Relaxed structures from a DFT study of an O vacancy near the interface of amorphous Al2O3 on amorphous InGaZn4O7

They can include metastable forms and reference structures, such as a clean host or a free molecule. Learned potentials proposed many of the starting structures, and made any amorphous part.

A periodic cell (Al52Ga11In11O154Zn44), relaxed in r2SCAN:
272
Lattice="11 0 0 0 11 0 0 0 25.5228" pbc="T T T"
Al 3.613 1.355 0.047
Zn 3.563 4.386 0.066
Zn 0.544 1.32 0.239
O 5.508 3.874 0.15
O 8.559 7.748 0.168
Al 10.679 4.563 0.361
Zn 2.218 6.995 0.435
Zn 5.079 8.636 0.416
Ga 6.627 0.492 0.522
Zn 10.502 7.89 0.479
O 6.992 9.723 0.599
In 7.549 5.788 0.685
O 3.199 8.859 0.798
Zn 8.61 2.288 1.441
O 2.988 5.591 1.438
O 5.998 7.19 1.419
O 3.941 1.873 1.698
O 10.405 1.529 1.827
O 6.858 1.357 2.121
O 7.729 3.952 2.057
O 10.851 4.448 2.14
O 0.885 7.586 2.068
In 7.745 8.42 2.14
In 5.678 3.171 2.287
Zn 4.47 6.487 2.391
O 8.658 6.545 2.516
Zn 1.354 5.66 2.599
Zn 2.376 8.884 2.665
Zn 10.727 10.871 2.797
O 9.557 9.32 2.958
O 1.683 10.67 3.013
Ga 3.062 0.938 3.062
Zn 0.331 2.749 3.173
O 4.881 4.846 3.332
Zn 10.528 7.667 3.529
In 8.937 4.788 3.625
O 3.817 7.886 3.614
O 6.98 9.558 3.676
Zn 6.358 0.56 3.821
O 2.153 2.405 3.818
O 4.438 10.931 3.756
O 5.408 2.439 4.446
Zn 5.239 8.99 4.433
O 1.945 5.455 4.455
Ga 8.692 9.999 4.618
O 10.183 3.333 4.701
In 3.419 3.838 4.695
O 10.326 0.142 4.785
Zn 5.758 5.778 4.818
O 0.994 8.389 4.8
O 9.944 6.338 4.995
Zn 2.642 7.258 5.075
Zn 1.11 10.346 5.179
O 7.702 0.438 5.333
O 7.569 5.004 5.264
O 6.399 7.409 5.548
Zn 4.423 0.684 5.611
Zn 9.449 1.61 5.829
In 0.353 4.83 5.764
Ga 8.178 6.871 5.886
O 8.955 8.674 5.88
O 2.565 0.329 6.086
O 4.69 4.683 6.086
In 6.478 3.272 6.163
O 5.042 9.81 6.211
O 1.907 3.611 6.644
In 10.842 8.031 6.565
Zn 1.519 1.707 6.788
O 3.354 7.723 6.803
Zn 6.69 10.777 6.887
O 5.506 1.464 7.105
O 8.226 2.462 7.119
Zn 5.424 8.138 7.196
Zn 3.027 9.665 7.26
O 0.61 6.238 7.419
O 0.939 9.573 7.375
O 10.776 1.515 7.524
O 8.7 6.817 7.724
Zn 4.69 5.117 7.954
O 6.242 4.009 8.248
Zn 2.392 6.841 8.179
Zn 9.731 2.89 8.424
O 6.815 9.581 8.404
Zn 4.24 1.205 8.54
Ga 1.986 3.827 8.503
O 5.604 6.757 8.533
Zn 0.145 10.879 8.528
Zn 6.964 2.251 8.686
Zn 7.297 5.631 8.729
Zn 10.26 5.754 8.845
O 3.908 10.319 8.914
O 2.659 2.19 9.005
O 3.119 5.145 9.108
In 8.4 8.442 9.124
O 8.811 4.487 9.224
O 0.407 4.03 9.399
O 9.594 10.121 9.616
O 2.369 7.751 9.836
O 5.711 1.352 9.951
Zn 5.726 10.197 9.998
O 8.606 2.027 10.051
O 1.206 0.002 10.21
O 10.366 7.132 10.252
Zn 5.575 7.294 10.377
O 7.548 7.055 10.461
In 2.882 9.635 10.637
Ga 8.55 0.311 10.672
Ga 8.409 3.733 10.879
Ga 1.037 7.276 10.949
In 2.156 1.727 10.997
Zn 3.517 5.145 11.043
O 4.779 8.852 11.22
Zn 10.858 10.017 11.246
Zn 0.357 4.373 11.335
O 7.218 10.281 11.286
Ga 5.455 2.408 11.395
O 6.659 3.82 11.414
O 3.794 3.259 11.681
O 9.546 4.867 11.813
Zn 8.967 6.887 11.799
O 3.404 0.311 11.9
O 4.915 6.137 11.931
O 1.675 5.777 11.976
O 1.136 8.797 11.999
O 9.666 0.24 12.174
O 0.641 2.619 12.16
Zn 6.407 5.263 12.739
Zn 4.803 7.889 12.925
Ga 10.139 1.78 13.017
O 9.317 8.43 12.963
Zn 7.818 9.652 13.001
O 5.625 1.548 13.141
O 8.522 2.696 13.166
Al 4.048 0.593 13.489
Zn 0.072 8.629 13.649
Zn 4.165 3.445 13.723
Zn 9.188 4.62 13.729
Al 2.048 6.141 13.728
O 7.939 6.07 13.669
O 3.084 7.568 13.808
O 6.356 8.36 14.088
Ga 7.006 2.347 14.177
Zn 1.44 2.784 14.159
O 3.147 1.845 14.261
O 6.064 4.033 14.328
O 2.649 4.605 14.384
O 4.195 10.041 14.421
O 0.085 1.311 14.462
O 10.76 4.01 14.481
O 0.605 6.82 14.528
O 7.216 10.689 14.604
O 1.26 9.707 14.815
Al 7.55 7.29 14.905
Al 2.839 8.904 14.922
Al 5.805 9.779 15.245
Al 0.335 0.028 15.559
O 7.728 1.907 15.856
O 9.048 7.809 15.88
Al 8.091 0.21 16.016
Al 5.888 4.799 16.04
O 4.27 5.702 16.041
Al 10.659 6.977 15.954
O 9.677 10.434 15.961
Al 10.846 3.894 16.188
Al 3.144 4.258 16.186
O 6.715 6.431 16.175
O 1.551 3.273 16.307
O 4.652 3.253 16.277
O 3.054 8.246 16.548
O 5.357 0.168 16.589
O 10.194 5.505 16.739
O 6.388 8.912 16.7
O 7.422 4.225 16.973
O 0.849 0.565 17.074
O 0.244 8.242 17.088
Al 9.654 9.064 17.056
Al 4.889 1.77 17.187
O 9.848 2.995 17.259
Al 7.969 2.594 17.545
Al 3.583 6.511 17.495
Al 1.622 1.985 17.56
Al 8.631 5.319 17.649
Al 6.44 7.438 17.776
Al 1.852 8.615 17.845
O 7.752 10.956 17.758
O 3.291 1.513 17.948
O 2.9 4.826 17.873
Al 6.089 10.23 18.009
O 6.22 2.356 18.259
O 5.076 6.488 18.46
O 7.82 6.607 18.543
O 2.43 7.202 18.658
O 9.455 9.44 18.746
O 2.208 10.023 18.807
O 1.101 2.945 18.939
O 8.818 1.896 19.063
Al 10.215 3.068 19.14
O 5.934 8.785 19.068
O 9.161 4.556 19.194
O 5.099 0.137 19.34
Al 8.933 0.149 19.288
Al 3.334 0.306 19.256
Al 2.483 4.219 19.486
Al 5.755 3.117 19.759
O 3.946 3.16 20.054
O 6.475 4.706 20.096
O 1.113 5.3 20.091
Al 5.199 5.927 20.138
O 0.723 8.409 20.136
Al 9.996 8.501 20.117
Al 8.168 5.632 20.218
O 10.67 0.259 20.272
Al 2.021 6.966 20.369
Al 1.172 10.144 20.433
O 9.307 7.003 20.501
O 3.552 5.599 20.628
Al 5.03 8.642 20.594
O 7.737 10.819 20.58
O 2.446 0.402 20.785
Al 6.093 0.364 20.927
O 10.541 3.013 20.959
O 3.297 8.34 20.992
O 5.864 2.088 21.169
O 5.862 7.166 21.209
Al 0.575 4.348 21.448
Al 10.738 1.417 21.701
O 9.519 9.2 21.674
O 5.281 9.981 21.675
Al 4.184 2.663 21.842
O 2.217 3.735 22.029
O 8.368 5.553 22.068
O 1.826 6.642 22.158
Al 9.018 7.294 22.238
Al 8.389 10.48 22.257
O 0.937 10.07 22.362
O 9.219 1.127 22.534
Al 3.282 5.343 22.533
Al 2.343 0.314 22.597
O 3.943 1.153 22.751
O 4.712 4.109 22.787
Al 2.965 8.075 22.779
O 1.068 1.617 22.932
O 6.816 0.332 22.979
O 10.787 4.798 22.972
O 7.619 7.963 23.018
Al 5.967 7.229 23.122
O 4.205 6.833 23.16
O 10.441 7.494 23.287
O 7.542 3.376 23.387
Al 8.954 4.564 23.367
Al 10.609 9.313 23.409
Al 5.051 10.553 23.41
O 3.245 9.843 23.492
Al 7.883 1.661 23.566
Al 0.821 6.353 23.691
Al 1.645 3.257 23.793
O 8.952 9.957 23.92
Al 6.027 4.217 23.997
O 2.266 5.076 24.08
O 5.735 8.87 24.112
O 6.531 5.878 24.207
O 1.939 7.857 24.253
Al 7.695 8.892 24.59
O 3.045 2.741 24.737
Al 2.112 9.571 25.038
O 5.037 0.413 25.08
O 0.401 3.148 25.113
O 9.07 4.71 25.136
O 0.291 9.533 25.103
O 7.995 1.467 25.282
O 0.33 6.132 25.435
O 2.167 0.333 25.47

A periodic cell (Al52Ga11In11O154Zn44, charge +2), relaxed in r2SCAN:
272
Lattice="11 0 0 0 11 0 0 0 25.5228" pbc="T T T"
O 2.183 0.319 0.025
Al 3.623 1.351 0.062
Zn 3.575 4.386 0.052
Zn 0.551 1.313 0.213
O 5.526 3.885 0.166
O 8.564 7.746 0.181
Al 10.689 4.565 0.364
Zn 2.256 6.967 0.389
Zn 10.52 7.896 0.434
Zn 5.094 8.641 0.4
Ga 6.645 0.496 0.515
O 6.998 9.725 0.599
In 7.563 5.806 0.665
O 3.213 8.838 0.799
Zn 8.625 2.303 1.419
O 2.997 5.588 1.444
O 6.023 7.19 1.434
O 3.955 1.881 1.718
O 10.423 1.549 1.842
O 6.877 1.363 2.123
O 7.763 3.976 2.069
O 0.883 7.595 2.081
In 7.751 8.438 2.131
O 10.854 4.459 2.157
In 5.709 3.183 2.264
Zn 4.473 6.505 2.371
Zn 1.357 5.69 2.575
O 8.716 6.595 2.577
Zn 2.37 8.883 2.631
Zn 10.716 10.884 2.788
O 9.547 9.351 2.965
O 1.678 10.668 3.048
Ga 3.059 0.94 3.052
Zn 0.341 2.761 3.171
O 4.898 4.864 3.313
Zn 10.486 7.658 3.5
In 8.956 4.804 3.634
O 3.812 7.892 3.612
O 6.963 9.564 3.672
Zn 6.334 0.584 3.825
O 2.16 2.405 3.834
O 4.418 10.955 3.801
O 5.447 2.477 4.406
O 1.962 5.444 4.439
Zn 5.248 8.97 4.431
In 3.454 3.835 4.628
Ga 8.671 10.001 4.61
O 10.211 3.354 4.722
O 10.312 0.152 4.797
Zn 5.758 5.764 4.813
O 0.96 8.371 4.813
O 9.962 6.311 5.043
Zn 2.63 7.272 5.054
Zn 1.091 10.326 5.136
O 7.682 0.429 5.344
O 7.574 5.001 5.269
O 6.383 7.386 5.563
Zn 4.357 0.589 5.66
In 0.389 4.83 5.738
O 8.941 8.649 5.841
Zn 9.435 1.571 5.872
Ga 8.159 6.858 5.901
O 2.494 0.269 6.14
O 4.658 4.667 6.069
In 6.461 3.251 6.153
O 5.035 9.768 6.212
In 10.805 7.985 6.559
O 1.835 3.578 6.669
O 3.312 7.698 6.802
Zn 1.492 1.667 6.855
Zn 6.662 10.765 6.884
O 5.446 1.454 7.075
O 8.208 2.453 7.119
Zn 5.388 8.127 7.208
Zn 2.928 9.607 7.325
O 0.591 6.185 7.41
O 0.872 9.484 7.459
O 10.741 1.479 7.57
O 8.714 6.846 7.735
Zn 4.679 5.113 7.936
O 6.235 4.013 8.21
Zn 2.365 6.804 8.178
O 6.785 9.583 8.404
Zn 9.706 2.853 8.47
Ga 1.961 3.801 8.52
O 5.596 6.743 8.528
Zn 4.218 1.182 8.55
Zn 0.122 10.837 8.586
Zn 6.949 2.274 8.701
Zn 7.291 5.622 8.758
Zn 10.239 5.733 8.865
O 3.863 10.301 8.915
O 2.608 2.146 8.992
O 3.112 5.11 9.092
O 8.793 4.463 9.237
In 8.356 8.455 9.154
O 0.384 4.022 9.404
O 9.559 10.104 9.63
O 2.386 7.714 9.825
O 5.692 1.356 9.934
O 8.563 2.021 10.048
Zn 5.696 10.197 10.014
O 10.383 7.123 10.23
O 1.157 10.966 10.267
O 7.536 7.031 10.446
Zn 5.551 7.283 10.374
Ga 8.532 0.311 10.688
In 2.853 9.612 10.659
Ga 8.397 3.714 10.924
Ga 1.046 7.263 10.942
In 2.138 1.689 11.013
Zn 3.513 5.132 11.045
O 4.765 8.841 11.211
Zn 0.352 4.374 11.35
Zn 10.779 9.945 11.329
O 7.213 10.247 11.269
Ga 5.436 2.413 11.387
O 6.626 3.842 11.373
O 3.768 3.243 11.654
O 9.543 4.883 11.804
Zn 8.975 6.892 11.784
O 3.442 0.304 11.866
O 4.908 6.136 11.92
O 1.681 5.762 11.959
O 1.179 8.774 11.992
O 0.649 2.627 12.144
O 9.652 0.295 12.165
Zn 6.406 5.274 12.735
O 9.422 8.537 12.766
Zn 4.803 7.893 12.93
Ga 10.139 1.817 13.031
Zn 7.826 9.64 13.003
O 5.634 1.556 13.118
O 8.506 2.73 13.095
Al 4.067 0.574 13.469
O 7.955 6.124 13.635
Zn 4.175 3.426 13.741
Zn 9.189 4.666 13.733
Al 2.057 6.126 13.721
Zn 0.113 8.603 13.657
O 3.088 7.553 13.808
O 6.376 8.365 14.064
O 3.152 1.821 14.226
Ga 7.018 2.357 14.158
Zn 1.453 2.761 14.17
O 6.077 4.043 14.307
O 0.112 1.279 14.429
O 2.644 4.583 14.366
O 4.211 10.024 14.399
O 10.714 3.939 14.461
O 0.588 6.787 14.498
O 7.227 10.691 14.582
O 1.275 9.688 14.812
Al 7.527 7.29 14.926
Al 2.857 8.892 14.929
Al 5.819 9.786 15.242
Al 0.344 0.012 15.55
O 7.749 1.911 15.82
O 9.06 7.809 15.831
Al 10.661 6.961 15.943
O 9.683 10.42 15.939
Al 8.107 0.211 15.996
Al 5.884 4.785 16.041
O 4.263 5.685 16.032
O 4.649 3.233 16.237
Al 10.83 3.867 16.175
Al 3.14 4.246 16.184
O 6.698 6.417 16.169
O 1.543 3.264 16.291
O 3.062 8.233 16.55
O 5.364 0.156 16.57
O 10.184 5.484 16.707
O 6.429 8.905 16.682
O 7.422 4.212 16.963
Al 9.657 9.055 17.043
O 0.847 0.559 17.062
O 0.245 8.224 17.074
Al 4.887 1.759 17.174
O 9.843 2.976 17.259
Al 7.969 2.576 17.54
Al 3.587 6.497 17.496
Al 1.618 1.977 17.557
Al 8.636 5.298 17.648
O 7.76 10.979 17.74
Al 6.444 7.433 17.779
Al 1.852 8.6 17.848
O 3.292 1.51 17.934
O 2.908 4.807 17.871
Al 6.105 10.228 17.996
O 6.213 2.355 18.242
O 5.083 6.477 18.456
O 7.834 6.601 18.525
O 2.433 7.186 18.656
O 9.452 9.438 18.731
O 2.213 10.016 18.797
O 1.1 2.938 18.934
O 8.811 1.899 19.075
Al 10.216 3.06 19.147
O 5.934 8.782 19.052
Al 3.338 0.301 19.243
O 9.175 4.554 19.194
O 5.106 0.134 19.32
Al 8.943 0.151 19.285
Al 2.485 4.206 19.483
Al 5.761 3.114 19.751
O 3.95 3.155 20.056
O 6.483 4.703 20.094
O 1.122 5.289 20.096
Al 5.205 5.923 20.137
O 0.724 8.403 20.121
Al 9.995 8.501 20.108
Al 8.176 5.626 20.216
O 10.676 0.253 20.268
Al 2.024 6.957 20.368
Al 1.18 10.137 20.421
O 9.3 7.006 20.499
O 3.561 5.596 20.636
Al 5.033 8.643 20.586
O 7.743 10.809 20.576
O 2.454 0.402 20.774
Al 6.096 0.36 20.9
O 10.551 3.006 20.967
O 3.299 8.341 20.99
O 5.873 2.081 21.163
O 5.865 7.168 21.207
Al 0.583 4.341 21.453
Al 10.748 1.407 21.701
O 9.53 9.196 21.677
O 5.285 9.987 21.668
Al 4.199 2.658 21.84
O 2.222 3.732 22.046
O 8.382 5.547 22.071
O 1.829 6.639 22.161
Al 9.024 7.291 22.236
Al 8.393 10.476 22.254
O 0.953 10.061 22.352
O 9.228 1.119 22.534
Al 3.29 5.343 22.532
Al 2.355 0.309 22.58
O 3.951 1.153 22.758
O 4.719 4.102 22.8
Al 2.968 8.079 22.773
O 6.825 0.327 22.995
O 1.075 1.602 22.951
O 10.802 4.791 22.987
O 7.627 7.954 23.023
Al 5.971 7.23 23.114
O 4.209 6.837 23.167
O 10.441 7.491 23.302
O 7.554 3.374 23.401
Al 8.969 4.558 23.368
Al 10.616 9.316 23.392
Al 5.062 10.568 23.402
O 3.251 9.852 23.504
Al 7.895 1.657 23.563
Al 0.823 6.349 23.685
Al 1.653 3.251 23.796
O 8.96 9.952 23.922
Al 6.04 4.216 23.997
O 2.28 5.08 24.095
O 5.747 8.874 24.11
O 6.531 5.881 24.218
O 1.939 7.864 24.25
Al 7.7 8.891 24.58
O 3.042 2.733 24.758
Al 2.124 9.573 25.038
O 5.048 0.418 25.093
O 0.407 3.145 25.128
O 9.079 4.713 25.146
O 0.3 9.549 25.099
O 8.019 1.469 25.286
O 0.347 6.132 25.447

A periodic cell (Al52Ga11In11O154Zn44, charge +2), relaxed in HSE06:
272
Lattice="11 0 0 0 11 0 0 0 25.5228" pbc="T T T"
Al 3.626 1.354 0.039
Zn 3.583 4.392 0.041
Zn 0.561 1.337 0.176
O 5.528 3.883 0.153
O 8.57 7.764 0.173
Al 10.701 4.585 0.342
Zn 2.253 6.979 0.365
Zn 10.527 7.911 0.413
Zn 5.102 8.65 0.377
Ga 6.649 0.503 0.496
O 7.003 9.734 0.576
In 7.584 5.83 0.658
O 3.214 8.846 0.77
Zn 8.63 2.304 1.399
O 3.007 5.611 1.421
O 6.03 7.206 1.415
O 3.966 1.875 1.696
O 10.441 1.563 1.818
O 6.878 1.367 2.101
O 7.784 3.985 2.053
O 10.876 4.477 2.128
O 0.887 7.603 2.087
In 7.754 8.45 2.106
In 5.741 3.197 2.237
Zn 4.477 6.528 2.355
Zn 1.374 5.701 2.56
O 8.682 6.595 2.559
Zn 2.383 8.896 2.596
Zn 10.704 10.895 2.751
O 9.546 9.356 2.937
Ga 3.072 0.964 3.038
O 1.688 10.687 3.029
Zn 0.344 2.786 3.153
O 4.906 4.879 3.276
Zn 10.491 7.681 3.505
In 8.956 4.818 3.623
O 3.813 7.913 3.607
O 6.97 9.582 3.631
O 4.405 0.007 3.845
Zn 6.315 0.633 3.834
O 2.182 2.428 3.822
O 5.518 2.537 4.355
O 1.978 5.448 4.435
Zn 5.291 8.955 4.418
In 3.483 3.855 4.57
Ga 8.659 10.004 4.578
O 10.221 3.388 4.696
O 10.297 0.158 4.762
Zn 5.782 5.726 4.799
O 0.952 8.391 4.842
O 9.973 6.314 5.017
Zn 2.627 7.298 5.049
Zn 1.085 10.345 5.049
O 7.681 0.42 5.334
O 7.594 5.005 5.27
O 6.373 7.368 5.537
Zn 4.272 0.473 5.729
In 0.403 4.838 5.718
O 8.941 8.639 5.787
Zn 9.408 1.542 5.88
Ga 8.151 6.864 5.875
O 4.645 4.652 6.048
In 6.442 3.232 6.149
O 2.404 0.206 6.199
O 5.093 9.737 6.197
In 10.778 7.976 6.553
O 1.78 3.571 6.704
O 3.263 7.71 6.823
Zn 1.458 1.67 6.879
Zn 6.652 10.782 6.885
O 5.382 1.454 7.047
O 8.169 2.429 7.119
Zn 5.31 8.091 7.171
O 0.563 6.176 7.396
Zn 2.776 9.572 7.432
O 10.702 1.446 7.581
O 0.787 9.376 7.613
O 8.705 6.887 7.715
Zn 4.666 5.111 7.924
O 6.229 4.024 8.182
Zn 2.314 6.799 8.203
Zn 9.674 2.836 8.469
Ga 1.936 3.8 8.544
O 5.592 6.751 8.516
O 6.808 9.683 8.46
Zn 4.193 1.179 8.565
Zn 0.075 10.825 8.631
Zn 6.92 2.292 8.715
Zn 7.289 5.642 8.716
Zn 10.245 5.738 8.885
O 3.823 10.3 8.925
O 2.582 2.15 9.025
O 3.105 5.103 9.09
In 8.327 8.479 9.118
O 8.779 4.475 9.211
O 0.369 4.028 9.433
O 9.519 10.094 9.681
O 5.658 1.385 9.94
O 2.406 7.705 9.856
O 8.542 2.034 10.056
Zn 5.696 10.228 10.055
O 10.415 7.087 10.273
O 1.15 10.959 10.294
O 7.548 7.071 10.426
Zn 5.555 7.291 10.371
Ga 8.52 0.33 10.722
In 2.848 9.615 10.682
Ga 8.383 3.738 10.894
In 2.121 1.677 11.036
Ga 1.07 7.26 10.976
Zn 3.517 5.13 11.06
O 4.762 8.85 11.211
Zn 10.759 9.927 11.349
Ga 5.428 2.413 11.415
O 6.63 3.832 11.394
Zn 0.343 4.378 11.382
O 7.168 10.352 11.355
O 3.769 3.248 11.678
O 9.52 4.868 11.805
Zn 8.977 6.911 11.778
O 3.432 0.31 11.889
O 4.923 6.146 11.917
O 1.69 5.76 11.994
O 1.186 8.776 12.009
O 9.669 0.321 12.165
O 0.652 2.628 12.166
Zn 6.405 5.27 12.754
O 9.431 8.561 12.768
Zn 4.8 7.903 12.934
Zn 7.826 9.652 13.027
O 5.62 1.572 13.149
Ga 10.139 1.823 13.056
O 8.509 2.725 13.158
Al 4.058 0.582 13.491
O 7.957 6.137 13.645
Zn 9.176 4.65 13.735
Zn 0.123 8.604 13.676
Zn 4.168 3.422 13.766
Al 2.062 6.134 13.753
O 3.091 7.564 13.831
O 6.376 8.373 14.082
O 3.144 1.823 14.247
Ga 7.012 2.358 14.191
Zn 1.447 2.77 14.201
O 6.075 4.046 14.33
O 2.655 4.598 14.398
O 4.21 10.033 14.421
O 0.104 1.294 14.459
O 10.726 3.975 14.483
O 0.597 6.804 14.527
O 7.228 10.695 14.614
O 1.276 9.705 14.837
Al 7.527 7.296 14.939
Al 2.853 8.901 14.95
Al 5.819 9.791 15.259
Al 0.346 0.029 15.575
O 9.062 7.824 15.842
O 7.737 1.91 15.855
Al 8.1 0.214 16.026
Al 10.658 6.973 15.962
O 9.684 10.437 15.962
Al 5.887 4.79 16.058
O 4.273 5.689 16.057
Al 10.838 3.891 16.193
Al 3.15 4.253 16.208
O 6.706 6.421 16.184
O 4.654 3.236 16.262
O 1.547 3.284 16.314
O 5.369 0.163 16.59
O 3.056 8.235 16.565
O 10.181 5.502 16.726
O 6.417 8.906 16.696
O 7.422 4.219 16.974
O 0.851 0.583 17.08
O 0.243 8.234 17.087
Al 9.659 9.067 17.053
Al 4.896 1.764 17.199
O 9.843 3.009 17.272
Al 3.591 6.504 17.511
Al 1.625 1.995 17.574
Al 7.972 2.591 17.555
Al 8.636 5.298 17.66
Al 6.447 7.438 17.79
O 7.761 10.965 17.761
O 3.295 1.518 17.95
O 2.918 4.816 17.889
Al 1.849 8.603 17.86
Al 6.107 10.229 18.007
O 6.221 2.365 18.263
O 5.082 6.496 18.471
O 7.831 6.599 18.537
O 2.429 7.188 18.661
O 9.462 9.445 18.74
O 2.213 10.021 18.802
O 1.104 2.954 18.947
O 8.826 1.896 19.064
O 5.946 8.788 19.064
Al 3.34 0.301 19.246
Al 10.219 3.07 19.15
O 9.168 4.556 19.207
O 5.107 0.138 19.324
Al 8.948 0.153 19.29
Al 2.493 4.218 19.498
Al 5.761 3.127 19.764
O 3.956 3.167 20.069
O 6.48 4.715 20.103
O 1.13 5.298 20.102
Al 5.208 5.935 20.145
O 0.732 8.414 20.126
Al 10.004 8.509 20.112
Al 8.175 5.639 20.218
O 10.678 0.26 20.27
Al 2.033 6.962 20.37
Al 1.18 10.148 20.422
O 9.302 7.019 20.498
O 3.566 5.602 20.64
Al 5.043 8.65 20.589
O 7.748 10.823 20.579
O 2.454 0.407 20.772
Al 6.102 0.369 20.9
O 10.554 3.011 20.969
O 3.312 8.342 20.986
O 5.874 2.088 21.167
O 5.871 7.177 21.213
Al 0.586 4.346 21.449
Al 10.756 1.411 21.698
O 9.532 9.205 21.675
O 5.289 9.998 21.663
Al 4.205 2.666 21.844
O 2.224 3.743 22.041
O 8.384 5.561 22.068
O 1.84 6.646 22.155
Al 9.028 7.302 22.232
Al 8.401 10.49 22.25
O 0.949 10.084 22.349
O 9.236 1.129 22.532
Al 3.293 5.35 22.528
Al 2.357 0.32 22.574
O 3.95 1.162 22.756
O 4.721 4.107 22.806
Al 2.982 8.081 22.762
O 1.08 1.616 22.943
O 6.832 0.337 22.985
O 10.803 4.809 22.975
O 7.633 7.956 23.023
Al 5.979 7.235 23.111
O 4.217 6.839 23.166
O 10.447 7.502 23.288
O 7.565 3.388 23.399
Al 8.974 4.577 23.362
Al 10.62 9.323 23.379
Al 5.064 10.574 23.391
Al 7.898 1.669 23.548
O 3.255 9.858 23.485
Al 0.828 6.36 23.666
Al 1.658 3.267 23.783
O 8.966 9.96 23.911
Al 6.05 4.226 23.994
O 2.284 5.09 24.085
O 5.751 8.883 24.091
O 6.538 5.888 24.222
O 1.942 7.878 24.226
Al 7.706 8.902 24.568
O 3.031 2.74 24.759
Al 2.127 9.582 25.009
O 5.052 0.421 25.078
O 0.405 3.167 25.101
O 9.088 4.739 25.136
O 0.306 9.555 25.082
O 8.017 1.477 25.267
O 0.355 6.153 25.428
O 2.186 0.325 25.519
